Relaxed structures: F-43m SiGe(110) on P-4m2 Si3Ge(112) [diamond structure (110)]

2 cells of SiGe(110) on 1 of Si3Ge(112), with [001] along [1-10]; the film is strained by −0.9% and −1.1% in the plane and +0.7% along its normal. The learned potential PET-MAD placed the film on the substrate, for up to three pairs of terminations. DFT then relaxed up to 6 Å on each side of the interface, with the rest of the substrate held and the rest of the film rigid, and the same atoms of each slab alone.

The strained slab of F-43m SiGe(110) alone (Ge24H4Si24), relaxed in r2SCAN+rVV10:
52
Lattice="5.4703 0 0 0 7.7543 0 0 0 38.4" pbc="T T F"
Ge 2.986 1.892 7.608
Ge 2.985 5.769 7.608
Si 1.796 3.831 8.38
Si 1.796 7.708 8.38
Si 4.059 1.892 9.827
Si 4.059 5.769 9.826
Ge 5.456 3.83 9.896
Ge 5.456 7.707 9.896
Ge 2.752 1.891 11.846
Ge 2.752 5.768 11.846
Si 1.362 3.83 11.881
Si 1.362 7.707 11.881
Si 4.087 1.889 13.84
Ge 5.466 3.828 13.84
Si 4.087 5.767 13.84
Ge 5.466 7.705 13.84
Ge 2.731 1.89 15.81
Si 1.352 3.828 15.81
Ge 2.731 5.767 15.81
Si 1.352 7.705 15.81
Si 4.087 1.889 17.779
Ge 5.466 3.828 17.779
Si 4.087 5.767 17.779
Ge 5.466 7.705 17.779
Ge 2.731 1.89 19.749
Si 1.352 3.828 19.748
Ge 2.731 5.767 19.749
Si 1.352 7.705 19.748
Si 4.087 1.889 21.718
Ge 5.466 3.828 21.718
Si 4.087 5.767 21.718
Ge 5.466 7.705 21.718
Ge 2.731 1.89 23.687
Si 1.352 3.828 23.687
Ge 2.731 5.767 23.687
Si 1.352 7.705 23.687
Si 4.087 1.892 25.654
Ge 5.469 3.83 25.653
Si 4.087 5.769 25.654
Ge 5.469 7.707 25.653
Ge 2.733 1.894 27.621
Si 1.352 3.832 27.624
Ge 2.733 5.771 27.621
Si 1.352 7.71 27.624
Si 4.094 1.898 29.578
Ge 5.449 3.837 29.564
Si 4.094 5.775 29.578
Ge 5.449 7.714 29.564
H 3.196 1.9 30.77
H 0.891 3.838 30.802
H 3.196 5.777 30.77
H 0.891 7.715 30.802
